Relaxed surfaces of BaLiTeF (P4/nmm)

Miller indices refer to the conventional cell with roughly a = 4.5 Å, c = 9.6 Å. A slab's termination, or an adsorbate's site, needn't be the most stable one. Unless it was free, the lattice is the bulk crystal's, which may come from another functional.

A (102) slab (8 Ba, 8 F, 8 Li and 8 Te atoms), relaxed in r2SCAN+rVV10:
32
Lattice="4.5085 0 0 0 13.1738 0 0 0 27.3042" pbc="T T F"
Li 3.381 5.682 8.018
F 3.381 12.235 8.016
Te 3.381 2.998 8.392
Ba 1.127 0.27 8.84
Ba 3.381 9.814 8.788
Te 1.127 7.051 8.891
Li 1.127 4.181 9.407
F 1.127 10.828 9.561
Li 3.381 2.729 11.105
F 3.381 9.313 11.272
Te 3.381 13.139 11.705
Ba 3.381 6.719 11.857
Te 1.127 3.93 12.274
Ba 1.127 10.356 12.258
Li 1.127 1.192 12.813
F 1.127 7.765 12.83
F 3.381 6.239 14.474
Li 3.381 12.812 14.492
Ba 3.381 3.648 15.046
Te 3.381 10.074 15.03
Ba 1.127 7.285 15.448
Te 1.127 0.865 15.599
F 1.127 4.691 16.032
Li 1.127 11.275 16.199
F 3.381 3.176 17.743
Li 3.381 9.823 17.898
Te 3.381 6.954 18.414
Ba 3.381 0.56 18.464
Ba 1.127 4.19 18.516
Te 1.127 11.007 18.912
F 1.127 1.769 19.288
Li 1.127 8.322 19.286

A (101) slab (6 Ba, 6 F, 6 Li and 6 Te atoms), relaxed in r2SCAN+rVV10:
24
Lattice="4.5085 0 0 0 10.6099 0 0 0 27.1945" pbc="T T F"
Ba 3.381 6.06 8.258
Li 3.381 1.859 8.64
F 1.127 7.019 8.659
Te 1.127 3.402 9.016
Te 3.381 10 9.754
Li 1.127 0.842 10.377
F 3.381 6.307 10.709
Ba 1.127 7.693 11.254
Ba 3.381 4.025 12.007
Li 3.381 0 12.468
F 1.127 5.333 12.582
Te 1.127 1.477 13.175
Te 3.381 8.248 14.02
F 3.381 4.391 14.612
Li 1.127 9.725 14.727
Ba 1.127 5.7 15.188
Ba 3.381 2.032 15.94
F 1.127 3.418 16.485
Li 3.381 8.883 16.818
Te 1.127 10.335 17.441
Te 3.381 6.323 18.178
F 3.381 2.705 18.535
Li 1.127 7.866 18.555
Ba 1.127 3.665 18.936

A (112) slab (8 Ba, 8 F, 8 Li and 8 Te atoms), relaxed in r2SCAN+rVV10:
32
Lattice="6.376 0 0 0 11.5281 0 0 0 24.8732" pbc="T T F"
Te 3.188 6.333 8.064
Ba 0 0.238 8.183
Li 1.808 4.144 8.594
Li 4.568 4.144 8.594
F 1.413 9.797 8.558
F 4.963 9.797 8.558
Te 3.188 1.762 8.744
Ba 0 7.664 9.005
Ba 3.188 9.924 10.401
Te 0 4.398 10.615
Li 1.614 2.199 11.095
Li 4.762 2.199 11.095
F 1.564 7.982 11.146
F 4.812 7.982 11.146
Ba 3.188 5.957 11.64
Te 0 11.516 11.577
Ba 0 8.283 13.233
Te 3.188 2.724 13.296
F 1.624 6.258 13.728
F 4.752 6.258 13.728
Li 1.574 0.513 13.778
Li 4.802 0.513 13.778
Te 3.188 9.842 14.258
Ba 0 4.316 14.472
Ba 3.188 6.576 15.869
Te 0 0.95 16.129
F 1.775 4.443 16.316
F 4.601 4.443 16.316
Li 1.38 10.096 16.28
Li 4.996 10.096 16.28
Ba 3.188 2.474 16.69
Te 0 7.907 16.809

A (103) slab (8 Ba, 8 F, 8 Li and 8 Te atoms), relaxed in r2SCAN+rVV10:
32
Lattice="4.5085 0 0 0 16.5887 0 0 0 25.2601" pbc="T T F"
Te 3.381 2.645 8.085
Li 3.381 5.351 8.115
F 1.127 14.207 8.084
Ba 1.127 0.009 8.24
Te 1.127 6.488 9.24
Li 1.127 3.639 9.34
F 3.381 11.703 9.314
Ba 3.381 9.222 9.68
Ba 1.127 12.793 10.148
F 1.127 10.053 10.609
Te 3.381 15.705 10.698
Li 3.381 1.923 10.79
Li 1.127 0.09 12.045
F 3.381 8.277 12.048
Te 1.127 2.856 12.119
Ba 3.381 5.618 12.076
Te 3.381 11.941 13.141
F 1.127 6.52 13.213
Ba 1.127 9.179 13.185
Li 3.381 14.707 13.215
Li 1.127 12.874 14.471
Te 1.127 15.681 14.562
F 3.381 4.744 14.651
Ba 3.381 2.005 15.112
Ba 1.127 5.575 15.58
F 1.127 3.095 15.946
Li 3.381 11.158 15.92
Te 3.381 8.31 16.02
Ba 3.381 14.788 17.02
Li 1.127 9.446 17.145
F 3.381 0.591 17.176
Te 1.127 12.152 17.175

A (001) slab (4 Ba, 4 F, 4 Li and 4 Te atoms), relaxed in r2SCAN+rVV10:
16
Lattice="4.5085 0 0 0 4.5085 0 0 0 35.0087" pbc="T T F"
Li 3.381 1.127 8.235
Te 3.381 3.381 9.493
Ba 1.127 1.127 11.311
F 3.381 1.127 12.705
F 1.127 3.381 12.717
Ba 3.381 3.381 14.112
Te 1.127 1.127 15.861
Li 3.381 1.127 17.504
Li 1.127 3.381 17.504
Te 3.381 3.381 19.147
Ba 1.127 1.127 20.897
F 3.381 1.127 22.291
F 1.127 3.381 22.304
Ba 3.381 3.381 23.697
Te 1.127 1.127 25.515
Li 1.127 3.381 26.774

A (102) slab (12 Ba, 12 F, 12 Li and 12 Te atoms), relaxed in r2SCAN+rVV10 with the first 16 atoms held:
48
Lattice="4.5085 0 0 0 13.1738 0 0 0 33.878" pbc="T T F"
F 3.381 6.231 14.474
Li 3.381 12.817 14.474
Te 3.381 10.075 14.991
Ba 3.381 3.665 15.158
Ba 1.127 7.253 15.433
Te 1.127 0.843 15.6
F 1.127 4.688 16.117
Li 1.127 11.274 16.117
F 3.381 3.145 17.761
Li 3.381 9.732 17.761
Te 3.381 6.989 18.278
Ba 3.381 0.58 18.445
Ba 1.127 4.167 18.72
Te 1.127 10.931 18.887
F 1.127 1.602 19.404
Li 1.127 8.189 19.404
Li 3.381 5.688 8.016
F 3.381 12.243 8.009
Te 3.381 3.006 8.421
Ba 1.127 0.279 8.841
Ba 3.381 9.815 8.771
Te 1.127 7.054 8.89
Li 1.127 4.183 9.445
F 1.127 10.83 9.543
Li 3.381 2.736 11.145
F 3.381 9.306 11.26
Te 3.381 13.129 11.698
Ba 3.381 6.705 11.856
Ba 1.127 10.351 12.223
Te 1.127 3.931 12.318
Li 1.127 1.197 12.817
F 1.127 7.769 12.825
F 3.381 0.063 21.053
Li 3.381 6.636 21.061
Te 3.381 3.901 21.56
Ba 3.381 10.655 21.655
Ba 1.127 1.127 22.022
Te 1.127 7.877 22.18
F 1.127 11.7 22.618
Li 1.127 5.096 22.733
F 3.381 10.176 24.335
Li 3.381 3.649 24.433
Te 3.381 0.778 24.988
Ba 3.381 7.553 25.037
Ba 1.127 11.191 25.107
Te 1.127 4.826 25.457
Li 1.127 2.145 25.862
F 1.127 8.763 25.869
